Relaxed structures from a DFT study of interstitial Ni at the threading mixed (a+c) dislocation in GaN (P63mc)

They can include metastable forms and reference structures, such as a clean host or a free molecule. Learned potentials proposed many of the starting structures, and made any amorphous part.

The host after the guest has left (336 Ga and 336 N atoms), relaxed in r2SCAN:
672
Lattice="19.2073 -19.3712 2.4399 18.9034 19.3712 -3.2153 0 0 10.3674" pbc="T T T"
N 21.719 9.214 -1.764
N 16.986 11.992 -1.833
N 23.352 11.993 -1.776
N 20.192 11.982 -1.731
N 15.592 14.837 -1.681
Ga 13.693 10.174 -1.56
N 18.789 14.767 -1.599
N 21.958 14.761 -1.606
Ga 28.034 7.46 -1.496
Ga 15.3 7.299 -1.379
Ga 26.451 10.167 -1.361
N 20.666 17.539 -1.39
N 17.5 17.576 -1.373
Ga 16.904 10.118 -1.257
Ga 15.373 12.94 -1.263
Ga 24.912 7.425 -1.194
Ga 23.305 10.158 -1.166
Ga 24.948 12.918 -1.17
Ga 26.615 4.716 -1.12
Ga 18.549 7.353 -1.135
Ga 21.757 7.389 -1.079
Ga 20.123 10.132 -1.131
Ga 18.597 12.895 -1.089
Ga 21.792 12.906 -1.064
Ga 20.331 4.616 -0.916
Ga 23.504 4.65 -0.939
Ga 17.22 15.696 -0.916
Ga 20.404 15.673 -0.894
Ga 28.585 2.074 -0.77
Ga 25.447 1.917 -0.705
Ga 19.122 18.455 -0.664
Ga 35.384 1.006 -0.568
Ga 19.133 1.829 -0.635
Ga 22.292 1.868 -0.647
Ga 30.345 -0.541 -0.527
Ga 32.241 1.25 -0.532
Ga 24.207 -0.89 -0.359
Ga 27.356 -0.809 -0.395
N 32.552 4.762 -0.355
N 7.083 4.636 -0.277
Ga 12.853 0.545 -0.129
Ga 34.174 3.785 -0.079
N 10.361 4.576 -0.111
N 8.854 7.379 -0.071
Ga 9.892 0.847 0.036
Ga 3.59 0.923 0.075
Ga 6.748 0.916 0.052
N 10.506 10.167 0.072
N 12.123 7.319 0.218
Ga 16.782 -3.795 0.308
Ga 29.635 -3.673 0.257
Ga 5.451 3.696 0.273
Ga 8.663 3.668 0.336
N 29.561 4.789 0.294
N 13.734 4.407 0.413
N 27.981 7.468 0.441
N 13.734 10.166 0.418
Ga 7.207 6.463 0.451
Ga 11.935 3.581 0.561
Ga 10.431 6.416 0.638
N 15.335 7.285 0.595
N 26.409 10.184 0.582
N 12.203 -4.77 0.727
N 16.926 10.126 0.71
N 15.392 12.971 0.704
Ga 15.392 -6.583 0.831
Ga 31.363 -6.301 0.751
N 31.477 -4.338 0.78
Ga 31.185 4.046 0.758
N 26.6 4.683 0.823
N 18.569 7.334 0.829
N 24.895 7.416 0.752
N 20.124 10.135 0.826
N 23.285 10.166 0.784
N 24.904 12.948 0.779
N 10.645 -7.436 0.889
N 17.125 4.509 0.924
Ga 29.606 6.606 0.897
N 21.762 7.376 0.875
Ga 12.084 9.208 0.858
N 18.591 12.917 0.871
N 21.765 12.929 0.889
N 20.358 4.585 1.044
N 23.519 4.626 1.011
Ga 13.677 6.297 1.021
N 17.176 15.73 1.041
Ga 13.842 -9.265 1.077
N 33.551 -1.638 1.094
Ga 28.019 9.276 1.069
Ga 13.7 12.043 1.088
N 20.36 15.71 1.059
N 7.558 -7.386 1.246
Ga 13.844 -4.052 1.184
N 28.647 1.99 1.173
Ga 15.278 9.179 1.197
Ga 12.276 -6.579 1.338
N 9.234 -4.665 1.274
Ga 33.206 -3.544 1.335
N 16.003 1.647 1.343
N 19.159 1.786 1.324
N 22.32 1.838 1.311
N 25.479 1.883 1.252
Ga 26.502 6.53 1.321
N 19.078 18.5 1.289
N 30.31 -0.58 1.409
N 35.371 1.046 1.388
N 32.231 1.325 1.389
Ga 28.191 3.821 1.426
Ga 16.951 6.405 1.406
Ga 18.512 9.203 1.418
Ga 24.882 9.249 1.351
Ga 16.942 11.985 1.388
Ga 10.692 -9.234 1.508
N 6.179 -4.607 1.511
N 27.318 -0.83 1.549
Ga 23.368 6.482 1.523
Ga 21.72 9.226 1.467
Ga 20.171 11.975 1.495
Ga 23.351 11.991 1.458
Ga 15.463 14.809 1.476
N 11.206 -1.983 1.565
N 21.057 -0.959 1.639
N 24.209 -0.919 1.595
Ga 15.585 3.524 1.571
Ga 20.187 6.454 1.551
Ga 18.742 14.742 1.609
Ga 21.932 14.746 1.622
N 8.072 -1.848 1.693
N 14.757 -1.363 1.697
N 17.887 -1.05 1.71
Ga 18.799 3.659 1.737
Ga 25.125 3.738 1.678
Ga 9.168 -6.501 1.788
N 4.92 -1.83 1.781
Ga 35.191 -0.846 1.819
N 12.832 0.574 1.8
Ga 21.987 3.702 1.762
Ga 17.472 17.535 1.846
Ga 20.636 17.515 1.835
Ga 10.836 -3.818 1.854
N 22.976 -3.709 1.902
N 26.129 -3.674 1.886
Ga 32.137 -0.624 1.912
N 34.14 3.86 1.852
N 19.842 -3.746 1.998
N 3.609 0.946 2.03
N 6.77 0.942 2.006
N 9.905 0.886 1.987
Ga 23.948 0.953 2.024
Ga 27.124 1.042 1.973
Ga 30.334 1.375 2.04
N 23.073 -14.727 2.133
N 24.786 -6.472 2.131
Ga 7.781 -3.705 2.146
Ga 17.658 0.838 2.092
Ga 20.79 0.915 2.061
N 19.907 -14.715 2.21
N 24.819 -11.982 2.246
N 23.252 -9.235 2.243
N 21.6 -6.491 2.165
N 28.02 -6.457 2.244
N 16.755 -3.879 2.243
N 29.291 -3.558 2.155
Ga 28.956 -1.666 2.244
Ga 14.653 0.585 2.243
Ga 33.85 2.007 2.184
N 5.472 3.718 2.231
N 21.624 -11.983 2.271
N 26.465 -9.226 2.294
Ga 4.656 -3.689 2.277
Ga 22.682 -1.839 2.349
Ga 25.832 -1.797 2.316
N 8.691 3.701 2.298
N 16.779 -14.657 2.407
N 18.467 -11.971 2.439
N 20.079 -9.251 2.352
N 18.458 -6.539 2.361
Ga 19.533 -1.88 2.42
Ga 12.878 -1.39 2.403
Ga 9.715 -0.997 2.391
N 7.222 6.478 2.411
Ga 16.381 -2.032 2.524
Ga 3.375 -0.92 2.518
Ga 6.54 -0.926 2.466
N 11.966 3.602 2.518
Ga 19.637 -18.444 2.564
N 16.927 -9.259 2.619
Ga 24.588 -4.598 2.609
Ga 27.739 -4.567 2.637
N 31.073 3.765 2.581
N 10.464 6.432 2.605
Ga 21.485 -15.681 2.743
N 31.331 -6.414 2.732
Ga 21.45 -4.627 2.661
Ga 11.568 1.708 2.716
Ga 8.395 1.823 2.733
Ga 5.226 1.852 2.727
N 15.325 -11.943 2.763
Ga 23.213 -7.382 2.817
N 15.332 -6.559 2.769
Ga 18.367 -4.684 2.844
Ga 2.061 1.849 2.761
N 29.542 6.549 2.832
N 12.113 9.206 2.833
Ga 18.35 -15.663 2.867
Ga 23.218 -12.912 2.856
Ga 21.685 -10.157 2.931
Ga 24.858 -10.14 2.897
Ga 20.072 -7.414 2.937
Ga 26.411 -7.359 2.858
Ga 7.102 4.61 2.947
Ga 32.68 4.701 2.885
Ga 20.061 -12.916 2.952
Ga 28.073 -10.132 3.018
N 13.781 -9.24 3.016
N 13.722 -3.776 3.003
N 13.738 6.304 2.999
N 27.97 9.246 3.009
N 13.732 12.089 3.041
Ga 18.543 -10.164 3.119
Ga 29.656 -7.32 3.108
Ga 31.26 -4.447 3.067
Ga 10.365 4.538 3.103
Ga 8.841 7.368 3.149
Ga 16.936 -12.884 3.193
N 12.199 -11.897 3.211
Ga 16.958 -7.441 3.231
N 15.31 9.183 3.168
N 12.212 -6.526 3.277
Ga 15.309 -4.72 3.325
N 33.145 -3.539 3.325
N 26.451 6.483 3.265
N 24.857 9.229 3.297
Ga 10.458 10.17 3.303
N 10.636 -9.207 3.448
N 28.105 3.724 3.365
N 16.979 6.387 3.372
Ga 12.081 7.311 3.428
N 18.53 9.2 3.379
N 21.718 9.214 3.42
N 16.968 12.007 3.355
N 23.352 11.992 3.408
Ga 15.407 -10.144 3.452
N 15.538 3.526 3.515
Ga 29.685 4.756 3.51
N 20.181 6.431 3.508
N 23.339 6.45 3.473
N 20.189 11.982 3.453
N 15.594 14.866 3.47
Ga 13.822 -12.808 3.606
N 25.066 3.689 3.625
Ga 13.764 4.43 3.646
Ga 13.675 10.189 3.643
N 18.81 14.76 3.571
N 21.965 14.758 3.575
Ga 13.836 -7.443 3.673
N 9.108 -6.462 3.731
N 18.763 3.627 3.696
N 21.943 3.661 3.716
Ga 28.036 7.457 3.683
N 10.739 -3.735 3.788
N 35.148 -0.815 3.764
N 32.14 -0.616 3.84
Ga 15.296 7.305 3.807
Ga 26.451 10.166 3.821
N 20.677 17.539 3.791
N 17.529 17.584 3.81
Ga 12.264 -10.105 3.878
N 27.074 1.004 3.936
Ga 16.895 10.126 3.926
Ga 15.346 12.962 3.922
Ga 12.351 -4.724 3.974
N 17.612 0.796 4.042
N 20.739 0.868 4.015
N 23.894 0.907 3.981
N 30.279 1.231 3.993
Ga 18.546 7.356 4.049
Ga 24.913 7.423 3.989
Ga 23.305 10.157 4.017
Ga 24.948 12.917 4.013
Ga 10.71 -7.414 4.134
N 7.713 -3.656 4.091
N 33.82 2.074 4.137
Ga 17.079 4.564 4.136
Ga 26.62 4.711 4.059
Ga 21.756 7.39 4.105
Ga 20.121 10.131 4.053
Ga 18.595 12.892 4.097
Ga 21.792 12.904 4.119
N 4.602 -3.648 4.227
N 28.868 -1.709 4.195
N 14.615 0.554 4.176
Ga 23.503 4.653 4.243
N 22.625 -1.887 4.304
N 25.777 -1.842 4.278
Ga 33.514 -1.793 4.284
N 12.824 -1.32 4.338
N 9.655 -0.946 4.35
Ga 20.328 4.618 4.268
Ga 17.298 15.704 4.273
Ga 20.422 15.674 4.288
N 19.479 -1.935 4.375
N 6.481 -0.879 4.421
Ga 28.621 2.053 4.409
N 19.647 -18.415 4.519
Ga 7.582 -7.385 4.487
Ga 9.263 -4.689 4.519
N 16.377 -2.111 4.474
N 3.324 -0.877 4.47
Ga 19.129 1.832 4.549
Ga 22.286 1.872 4.538
Ga 25.441 1.928 4.478
Ga 19.147 18.462 4.524
N 21.38 -4.672 4.611
N 27.605 -4.657 4.581
N 24.516 -4.64 4.566
Ga 35.347 0.968 4.593
Ga 32.174 1.218 4.592
Ga 15.98 1.726 4.565
N 21.496 -15.661 4.696
Ga 6.17 -4.622 4.747
Ga 30.392 -0.717 4.651
N 11.504 1.791 4.673
N 2.01 1.89 4.714
N 5.18 1.892 4.681
N 8.354 1.87 4.688
N 18.345 -15.637 4.814
N 23.22 -12.9 4.809
N 23.174 -7.405 4.77
N 26.38 -7.388 4.819
N 18.281 -4.744 4.788
Ga 11.154 -2.068 4.799
Ga 24.174 -0.882 4.824
Ga 27.287 -0.769 4.78
N 32.611 4.825 4.816
N 20.047 -12.904 4.9
N 21.661 -10.161 4.881
N 24.85 -10.144 4.853
N 20.017 -7.438 4.884
Ga 8.041 -1.879 4.921
Ga 14.728 -1.278 4.935
Ga 17.865 -0.987 4.933
Ga 21.028 -0.919 4.868
N 7.082 4.636 4.908
N 28.081 -10.14 4.983
Ga 29.036 -3.528 4.998
Ga 4.891 -1.851 5.01
N 16.903 -12.866 5.133
N 18.503 -10.168 5.063
N 29.629 -7.347 5.067
N 30.844 -4.48 5.051
Ga 22.931 -3.678 5.137
Ga 26.048 -3.646 5.149
Ga 12.851 0.546 5.055
Ga 34.175 3.772 5.092
N 10.361 4.577 5.074
N 8.853 7.381 5.115
N 16.885 -7.473 5.173
Ga 19.822 -3.707 5.234
Ga 9.891 0.847 5.22
Ga 6.746 0.916 5.236
Ga 18.113 -17.499 5.284
N 15.186 -4.812 5.262
Ga 3.584 0.922 5.258
N 10.497 10.176 5.271
Ga 19.959 -14.754 5.445
Ga 23.109 -14.755 5.364
N 15.351 -10.158 5.392
Ga 21.594 -6.467 5.398
Ga 24.755 -6.45 5.355
N 12.122 7.323 5.402
N 13.762 -12.835 5.543
Ga 21.654 -11.995 5.505
Ga 24.828 -11.991 5.474
Ga 23.256 -9.227 5.475
Ga 26.447 -9.222 5.518
Ga 27.952 -6.427 5.483
Ga 16.773 -3.793 5.492
Ga 5.45 3.696 5.457
Ga 8.662 3.669 5.519
N 29.534 4.834 5.452
Ga 20.106 -9.243 5.589
N 13.759 -7.479 5.612
Ga 18.478 -6.509 5.602
N 13.733 4.409 5.596
Ga 7.207 6.464 5.637
N 27.972 7.485 5.624
N 13.733 10.184 5.609
Ga 16.862 -14.709 5.651
Ga 18.522 -11.989 5.679
Ga 11.934 3.583 5.745
N 12.201 -10.135 5.817
Ga 10.431 6.419 5.821
N 15.334 7.289 5.779
N 26.405 10.189 5.765
Ga 16.978 -9.264 5.86
Ga 31.193 -6.357 5.863
N 12.201 -4.77 5.911
Ga 31.202 4.217 5.854
N 24.892 7.419 5.935
N 16.927 10.128 5.891
N 15.395 12.994 5.886
Ga 15.402 -11.966 6
Ga 15.39 -6.583 6.015
N 26.594 4.693 6.001
N 18.568 7.335 6.012
Ga 12.084 9.22 6.037
N 20.124 10.134 6.009
N 23.284 10.166 5.967
N 24.903 12.95 5.962
N 10.643 -7.436 6.073
N 17.125 4.51 6.107
Ga 29.596 6.64 6.078
N 21.761 7.376 6.058
N 18.594 12.919 6.056
N 21.766 12.929 6.073
N 20.359 4.585 6.228
N 23.519 4.627 6.195
Ga 13.677 6.3 6.204
Ga 13.643 12.122 6.219
N 17.239 15.737 6.225
N 20.381 15.712 6.242
Ga 13.841 -9.265 6.259
N 33.623 -1.561 6.256
Ga 28.015 9.288 6.253
N 7.557 -7.387 6.429
Ga 13.84 -4.053 6.369
N 25.502 1.893 6.437
N 28.728 2.014 6.372
Ga 15.272 9.189 6.377
Ga 12.272 -11.926 6.453
Ga 12.275 -6.579 6.521
N 9.234 -4.665 6.458
N 30.625 -1.386 6.488
N 16.005 1.647 6.527
N 19.162 1.786 6.508
N 22.329 1.839 6.495
Ga 26.499 6.538 6.504
Ga 24.881 9.251 6.534
N 19.095 18.507 6.475
N 35.382 1.073 6.553
N 32.174 1.298 6.554
Ga 28.19 3.848 6.588
Ga 16.95 6.407 6.589
Ga 18.512 9.203 6.601
Ga 16.938 11.983 6.565
Ga 23.352 11.991 6.642
Ga 10.691 -9.235 6.689
N 6.182 -4.608 6.694
Ga 30.93 -3.399 6.668
N 11.207 -1.983 6.748
N 27.351 -0.783 6.729
Ga 20.186 6.454 6.735
Ga 23.367 6.483 6.707
Ga 21.72 9.226 6.651
Ga 20.172 11.973 6.679
Ga 15.566 14.781 6.744
N 21.063 -0.959 6.824
N 24.222 -0.914 6.778
Ga 15.587 3.523 6.757
Ga 18.778 14.74 6.811
Ga 21.944 14.745 6.809
Ga 33.652 -3.348 6.862
N 8.074 -1.848 6.877
N 14.758 -1.362 6.881
N 17.89 -1.05 6.894
Ga 18.8 3.659 6.921
Ga 21.989 3.702 6.946
Ga 25.127 3.744 6.864
Ga 9.168 -6.501 6.971
Ga 10.835 -3.818 7.038
N 29.068 -3.495 6.985
N 4.925 -1.83 6.964
Ga 35.26 -0.792 7.01
N 12.833 0.575 6.984
N 34.126 3.846 7.028
Ga 17.49 17.544 7.038
Ga 20.646 17.516 7.023
N 22.976 -3.706 7.091
N 26.139 -3.665 7.107
Ga 32.17 -0.568 7.142
N 18.055 -17.454 7.236
N 19.843 -3.745 7.184
N 3.611 0.948 7.213
N 6.771 0.944 7.189
N 9.905 0.887 7.171
Ga 20.797 0.916 7.246
Ga 23.966 0.958 7.208
Ga 27.168 1.08 7.165
N 23.072 -14.729 7.318
N 21.599 -6.489 7.35
N 24.782 -6.467 7.313
Ga 7.782 -3.704 7.329
Ga 17.661 0.839 7.276
N 19.903 -14.722 7.394
N 24.819 -11.981 7.431
N 23.252 -9.234 7.429
N 28.009 -6.432 7.447
N 16.755 -3.878 7.428
Ga 14.654 0.585 7.426
Ga 30.496 1.93 7.357
Ga 33.855 1.991 7.353
N 5.474 3.722 7.415
N 21.623 -11.985 7.456
N 20.08 -9.251 7.536
N 26.464 -9.222 7.479
N 18.46 -6.536 7.545
Ga 4.661 -3.689 7.46
Ga 22.694 -1.835 7.536
Ga 25.854 -1.782 7.504
Ga 28.928 -1.653 7.461
N 8.691 3.703 7.482
N 16.782 -14.663 7.594
N 18.47 -11.972 7.624
Ga 19.538 -1.878 7.605
Ga 12.879 -1.39 7.587
Ga 9.716 -0.996 7.575
Ga 6.542 -0.925 7.65
N 7.229 6.487 7.596
Ga 19.625 -18.449 7.745
Ga 16.383 -2.03 7.708
Ga 3.384 -0.918 7.702
N 11.966 3.603 7.702
N 31.049 3.809 7.673
N 16.934 -9.252 7.802
N 31.318 -6.396 7.774
Ga 21.453 -4.625 7.847
Ga 24.602 -4.592 7.803
N 10.466 6.435 7.788
Ga 21.482 -15.684 7.927
N 15.346 -11.921 7.942
Ga 27.825 -4.558 7.905
Ga 11.568 1.709 7.899
Ga 8.396 1.824 7.916
Ga 2.067 1.853 7.944
Ga 5.228 1.855 7.911
Ga 18.345 -15.675 8.047
Ga 23.219 -12.912 8.04
Ga 23.214 -7.379 8.001
Ga 26.413 -7.352 8.04
N 15.333 -6.557 7.953
Ga 18.369 -4.682 8.029
N 29.544 6.549 8.016
N 12.128 9.2 8.013
Ga 20.061 -12.92 8.135
Ga 21.685 -10.158 8.115
Ga 24.859 -10.137 8.081
Ga 20.072 -7.413 8.121
Ga 7.105 4.617 8.13
Ga 32.694 4.68 8.085
Ga 28.074 -10.124 8.208
N 13.786 -9.235 8.199
N 13.723 -3.775 8.187
N 13.74 6.302 8.183
N 27.971 9.248 8.193
N 13.77 12.061 8.221
Ga 18.545 -10.164 8.303
Ga 29.713 -7.264 8.28
Ga 10.365 4.54 8.286
Ga 8.85 7.382 8.331
Ga 16.94 -12.887 8.375
N 12.208 -11.887 8.397
Ga 16.961 -7.436 8.415
N 26.45 6.486 8.448
N 15.324 9.171 8.35
N 12.213 -6.524 8.46
Ga 15.31 -4.717 8.508
N 28.103 3.743 8.534
N 24.857 9.231 8.481
Ga 10.498 10.201 8.471
Ga 15.417 -10.129 8.636
N 10.636 -9.203 8.631
N 16.983 6.382 8.555
Ga 12.083 7.31 8.61
N 18.536 9.195 8.562
N 33.409 -3.373 8.667
N 15.54 3.524 8.7
Ga 29.669 4.781 8.732
N 20.183 6.428 8.692
N 23.34 6.449 8.657
Ga 13.852 -12.762 8.793
N 25.069 3.685 8.81
Ga 13.764 4.428 8.829
Ga 13.838 -7.438 8.856
N 9.108 -6.46 8.914
N 18.766 3.624 8.88
N 21.945 3.658 8.9
N 10.739 -3.735 8.972
N 35.2 -0.748 8.955
Ga 12.266 -10.094 9.06
N 32.138 -0.538 9.061
N 27.083 0.991 9.116
Ga 12.352 -4.723 9.158
N 17.615 0.793 9.226
N 20.745 0.864 9.199
N 23.901 0.9 9.163
N 30.317 1.386 9.178
Ga 10.71 -7.41 9.318
N 7.715 -3.655 9.275
N 33.855 2.096 9.302
Ga 17.081 4.562 9.32
N 4.609 -3.647 9.41
N 28.982 -1.724 9.389
N 14.617 0.553 9.359
N 22.651 -1.888 9.49
N 25.826 -1.839 9.457
Ga 33.563 -1.659 9.526
N 12.826 -1.321 9.522
N 9.657 -0.946 9.533
N 19.49 -1.936 9.559
N 6.484 -0.878 9.605
N 19.651 -18.409 9.702
Ga 7.581 -7.382 9.671
Ga 9.264 -4.688 9.703
N 16.382 -2.112 9.658
N 3.33 -0.875 9.654
Ga 15.983 1.723 9.749
N 21.419 -4.666 9.798
N 24.622 -4.623 9.759
N 21.497 -15.656 9.88
Ga 6.174 -4.621 9.932
N 27.968 -4.55 9.878
N 11.506 1.79 9.857
N 2.019 1.894 9.897
N 5.184 1.893 9.864
N 8.356 1.87 9.872
N 18.346 -15.628 9.995
N 23.225 -12.893 9.993
N 24.865 -10.129 10.038
N 23.2 -7.391 9.956
N 26.432 -7.353 10.003
N 18.296 -4.743 9.972
Ga 11.155 -2.068 9.983
N 20.048 -12.9 10.083
N 21.669 -10.154 10.065
N 20.027 -7.434 10.068
Ga 8.043 -1.879 10.105
Ga 14.732 -1.278 10.119
Ga 17.873 -0.989 10.116
Ga 21.044 -0.924 10.05
N 18.504 -10.168 10.247
N 28.103 -10.114 10.173
Ga 4.895 -1.85 10.194
N 16.897 -12.871 10.317
N 29.756 -7.277 10.271
Ga 22.989 -3.679 10.316
Ga 26.211 -3.635 10.306
N 16.888 -7.474 10.357
N 15.192 -4.811 10.445
Ga 19.843 -3.708 10.416
Ga 18.125 -17.484 10.468
Ga 23.111 -14.75 10.547
Ga 24.79 -6.438 10.541
Ga 19.961 -14.749 10.629
N 15.348 -10.166 10.578
Ga 21.608 -6.465 10.582
N 13.753 -12.858 10.734
Ga 21.657 -11.99 10.689
Ga 24.834 -11.981 10.658
Ga 23.265 -9.219 10.658
Ga 26.466 -9.201 10.702
Ga 28.04 -6.415 10.653
Ga 16.855 -14.714 10.832
Ga 20.109 -9.241 10.773
N 13.761 -7.48 10.796
Ga 18.484 -6.51 10.786
Ga 18.519 -11.99 10.862
N 12.202 -10.136 10.999
Ga 16.978 -9.267 11.046
Ga 15.398 -11.974 11.191
Ga 12.272 -11.924 11.641
N 18.08 -17.433 12.42
